Relaxed surfaces of SrZr7La8N16 (P-1)

Miller indices refer to the conventional cell with roughly a = 7.9 Å, b = 7.9 Å, c = 9.1 Å, alpha = 114.3°, beta = 104.4°, gamma = 70.6°. A slab's termination, or an adsorbate's site, needn't be the most stable one. Unless it was free, the lattice is the bulk crystal's, which may come from another functional.

A (31-2) slab (40 La, 80 N, 5 Sr and 35 Zr atoms), relaxed in r2SCAN:
160
Lattice="13.755 0 0 3.4421 14.1846 0 0 0 25.9527" pbc="T T F"
Sr 3.439 14.177 7.774
La 6.903 10.625 7.941
La 13.739 10.595 7.945
La 3.463 3.507 7.992
La 6.871 3.463 7.958
La 10.291 3.494 7.992
La 13.76 3.596 7.989
N 11.989 8.583 7.966
La 3.443 10.434 8.013
La 10.307 10.542 7.985
N 5.482 12.527 8.018
N 1.722 5.541 8.068
N 12.06 5.474 8.125
N 5.172 5.58 8.142
N 8.552 5.562 8.111
N 15.169 12.516 8.077
N 8.659 12.656 8.121
N 8.569 1.548 8.206
N 5.181 1.556 8.2
N 1.917 1.714 8.207
N 11.84 1.707 8.233
N 8.6 8.644 8.228
N 5.143 8.659 8.198
N 15.504 8.667 8.203
N 11.977 12.641 8.161
Zr 3.513 0.008 8.268
Zr 3.459 7.064 8.32
Zr 6.865 7.085 8.313
Zr 10.271 7.076 8.28
Zr 13.776 7.079 8.263
Zr 10.317 14.151 8.325
Zr 13.681 14.169 8.296
N 3.413 0.141 10.324
N 10.308 0.117 10.346
N 6.858 3.214 10.328
N 10.163 7.102 10.322
N 13.905 7.12 10.293
N 6.879 0.112 10.382
N 13.771 0.224 10.446
N 3.453 7.214 10.371
N 6.855 7.224 10.367
Zr 1.668 1.693 10.464
Zr 5.126 1.728 10.535
Zr 8.621 1.711 10.539
Zr 12.095 1.704 10.471
N 13.75 3.266 10.498
Zr 5.167 8.812 10.546
Zr 8.598 8.826 10.533
Sr 12.038 8.792 10.549
Zr 15.455 8.837 10.537
N 3.441 10.33 10.519
N 10.136 10.442 10.475
N 13.943 10.453 10.526
La 5.116 12.343 10.466
La 15.524 12.361 10.526
N 3.476 3.264 10.555
N 10.294 3.283 10.556
La 1.743 5.19 10.592
La 5.146 5.199 10.614
La 8.565 5.189 10.599
La 12.034 5.192 10.584
N 6.86 10.335 10.558
La 8.567 12.307 10.614
La 12.035 12.257 10.621
N 4.966 1.692 12.729
N 8.774 1.698 12.712
N 1.7 1.814 12.758
N 12.057 1.828 12.76
N 5.144 8.881 12.76
N 8.62 8.897 12.758
N 15.444 8.912 12.773
Zr 3.428 10.442 12.915
Zr 6.858 10.44 12.887
N 5.145 11.892 12.914
La 6.844 13.966 12.934
Zr 3.401 3.341 12.982
Sr 6.876 3.347 12.976
Zr 13.754 3.347 12.976
Zr 10.351 3.353 12.97
La 3.399 6.905 12.989
La 6.875 6.911 12.997
La 10.35 6.914 13.019
La 13.769 6.871 13
N 12.05 8.987 13.038
Zr 13.767 10.437 13.038
La 3.426 14.009 12.953
La 10.32 13.968 12.956
La 13.796 13.974 12.964
Zr 10.337 10.439 13.066
N 1.695 4.866 13.192
N 12.053 4.881 13.194
N 4.979 4.997 13.24
N 8.786 5.003 13.224
N 8.575 11.982 13.195
N 12.05 11.998 13.193
N 15.506 11.967 13.179
La 8.606 1.495 15.339
La 5.16 8.622 15.332
La 8.628 8.572 15.339
La 1.719 1.502 15.369
La 5.188 1.505 15.354
La 12.009 1.505 15.361
N 3.458 3.412 15.397
N 10.277 3.431 15.398
Zr 5.131 4.983 15.414
Zr 8.627 4.966 15.418
La 15.426 8.518 15.427
N 3.252 10.426 15.427
N 10.335 10.544 15.395
N 13.753 10.549 15.434
Zr 15.495 12.043 15.416
Sr 5.157 12.087 15.404
Zr 8.597 12.053 15.42
Zr 12.028 12.067 15.407
N 13.757 3.429 15.455
Zr 1.657 4.991 15.482
Zr 12.084 5.001 15.489
N 13.737 6.47 15.506
La 12.078 8.536 15.486
N 7.059 10.437 15.477
N 6.895 3.481 15.625
N 3.445 6.577 15.606
N 6.874 6.582 15.571
N 10.339 6.554 15.628
N 10.34 13.655 15.585
N 13.741 13.665 15.582
N 7.031 13.777 15.631
N 17.044 13.759 15.66
Zr 6.878 6.728 17.628
Zr 10.33 13.794 17.64
Zr 13.735 13.816 17.632
N 1.913 4.988 17.719
N 11.836 4.98 17.745
N 5.183 5.147 17.747
Zr 3.513 6.711 17.657
Zr 10.239 6.686 17.685
N 8.594 12.235 17.725
Zr 3.419 13.8 17.69
Zr 6.924 13.803 17.673
N 5.2 1.133 17.841
N 8.58 1.115 17.81
N 1.692 1.22 17.828
N 8.571 5.139 17.752
N 5.217 8.238 17.792
N 8.535 8.223 17.831
N 12.052 12.22 17.755
N 15.445 12.212 17.75
N 12.03 1.154 17.884
N 11.712 8.352 17.935
N 15.781 8.363 17.876
La 13.752 10.445 17.94
La 13.748 3.098 17.964
La 3.461 3.2 17.961
La 6.881 3.231 17.995
La 10.289 3.188 17.961
La 3.455 10.284 18.008
La 6.887 10.337 17.968
La 10.292 10.255 18.012
N 5.205 12.296 17.986
Sr 13.755 6.702 18.179

A (010) slab (16 La, 32 N, 2 Sr and 14 Zr atoms), relaxed in r2SCAN with the first 23 atoms held:
64
Lattice="7.8741 0 0 2.2574 8.8185 0 0 0 29.0494" pbc="T T F"
Zr 4.882 2.77 12.146
N 2.755 1.903 12.322
La 8.05 1.307 12.613
N 5.506 0.618 12.657
Zr 5.613 8.606 13.001
N 3.477 7.847 13.382
N 6.293 6.444 13.48
La 8.82 7.176 13.455
Zr 4.125 5.661 13.864
N 1.971 5.089 14.233
N 4.971 3.554 14.263
La 7.335 4.186 14.298
Sr 2.619 2.678 14.751
La 5.778 1.171 15.205
N 8.142 1.802 15.24
N 3.268 0.268 15.269
Zr 3.372 8.514 15.639
La 6.55 6.999 16.048
N 9.077 7.731 16.023
N 4.02 6.328 16.121
Zr 1.883 5.568 16.501
N 7.607 4.738 16.845
La 5.063 4.049 16.89
Sr 9.969 8.61 7.593
La 5.769 7.197 8.175
N 7.881 7.781 8.428
N 2.836 6.367 8.601
La 3.965 4.301 9.01
Zr 8.665 5.812 9.046
N 6.433 5.065 9.125
N 1.34 3.698 9.431
Zr 7.121 2.983 9.806
La 2.451 1.438 9.915
N 4.998 2.129 9.982
N 7.725 0.841 10.051
Zr 5.635 0.015 10.39
N 5.728 7.907 10.664
La 3.225 7.311 10.831
N 8.561 6.519 10.99
Zr 6.308 5.8 11.342
N 4.224 4.983 11.561
N 7.036 3.58 11.782
La 1.764 4.246 11.831
Zr 8.244 2.634 17.337
N 2.497 3.474 17.285
La 3.474 1.078 17.699
N 6.072 1.769 17.731
N 1.006 0.381 17.928
Zr 9.056 8.396 18.157
N 6.782 7.65 18.545
La 4.287 6.865 18.698
N 1.784 6.282 18.851
Zr 7.439 5.355 19.219
N 5.356 4.466 19.273
N 8.104 3.268 19.536
La 2.812 3.958 19.592
Zr 5.961 2.394 19.698
N 3.904 1.717 20.089
N 6.681 0.295 20.397
La 1.245 1.127 20.469
Zr 6.658 8.293 20.518
N 4.569 7.947 20.769
N 7.579 6.444 21.041
La 9.658 7.047 21.282
